Relaxed crystal structures

Sr5Ni2Bi (I4/mcm), relaxed in r2SCAN:
{"group": "I4/mcm", "cell": {"a": 8.254, "c": 15.589}, "sites": [["Sr", "4c", 0, 0, 0], ["Sr", "16l", 0.1727, 0.6727, 0.134], ["Ni", "8h", 0.4015, 0.9015, 0], ["Bi", "4a", 0, 0, 0.25]]}

NiCdBi (F-43m), relaxed in r2SCAN:
{"group": "F-43m", "cell": {"a": 6.308}, "sites": [["Ni", "4a", 0, 0, 0], ["Cd", "4c", 0.25, 0.25, 0.25], ["Bi", "4d", 0.75, 0.75, 0.75]]}

NiAuBi3 (P21/m), relaxed in r2SCAN:
{"group": "P2_1/m", "cell": {"a": 7.777, "b": 4.059, "c": 8.009, "beta": 97.99}, "sites": [["Ni", "2e", 0.0738, 0.25, 0.083], ["Au", "2e", 0.394, 0.25, 0.7101], ["Bi", "2e", 0.0199, 0.25, 0.7207], ["Bi", "2e", 0.3478, 0.25, 0.3361], ["Bi", "2e", 0.7207, 0.25, 0.0202]]}

NiAuBi3 (P21/m), relaxed in PBEsol:
{"group": "P2_1/m", "cell": {"a": 7.732, "b": 3.998, "c": 7.86, "beta": 98.13}, "sites": [["Ni", "2e", 0.0722, 0.25, 0.0838], ["Au", "2e", 0.3949, 0.25, 0.7178], ["Bi", "2e", 0.0179, 0.25, 0.7125], ["Bi", "2e", 0.3474, 0.25, 0.3414], ["Bi", "2e", 0.7164, 0.25, 0.0196]]}

Sc4ZrNi2Bi (I4/mcm), relaxed in r2SCAN:
{"group": "I4/mcm", "cell": {"a": 6.963, "c": 13.539}, "sites": [["Sc", "16l", 0.1578, 0.6578, 0.1322], ["Zr", "4c", 0, 0, 0], ["Ni", "8h", 0.3643, 0.8643, 0], ["Bi", "4a", 0, 0, 0.25]]}

BiNiSe (P213), relaxed in r2SCAN:
{"group": "P2_13", "cell": {"a": 6.219}, "sites": [["Bi", "4a", 0.1149, 0.1149, 0.1149], ["Ni", "4a", 0.7676, 0.7676, 0.7676], ["Se", "4a", 0.3746, 0.3746, 0.3746]]}

HfNiBi (Pmma), relaxed in r2SCAN:
{"group": "Pmma", "cell": {"a": 4.022, "b": 3.254, "c": 10.283}, "sites": [["Hf", "2e", 0.25, 0, 0.1347], ["Ni", "2f", 0.25, 0.5, 0.9317], ["Bi", "2f", 0.25, 0.5, 0.6682]]}

HfNiBi (F-43m), relaxed in r2SCAN:
{"group": "F-43m", "cell": {"a": 6.215}, "sites": [["Hf", "4a", 0, 0, 0], ["Ni", "4c", 0.25, 0.25, 0.25], ["Bi", "4b", 0.5, 0.5, 0.5]]}
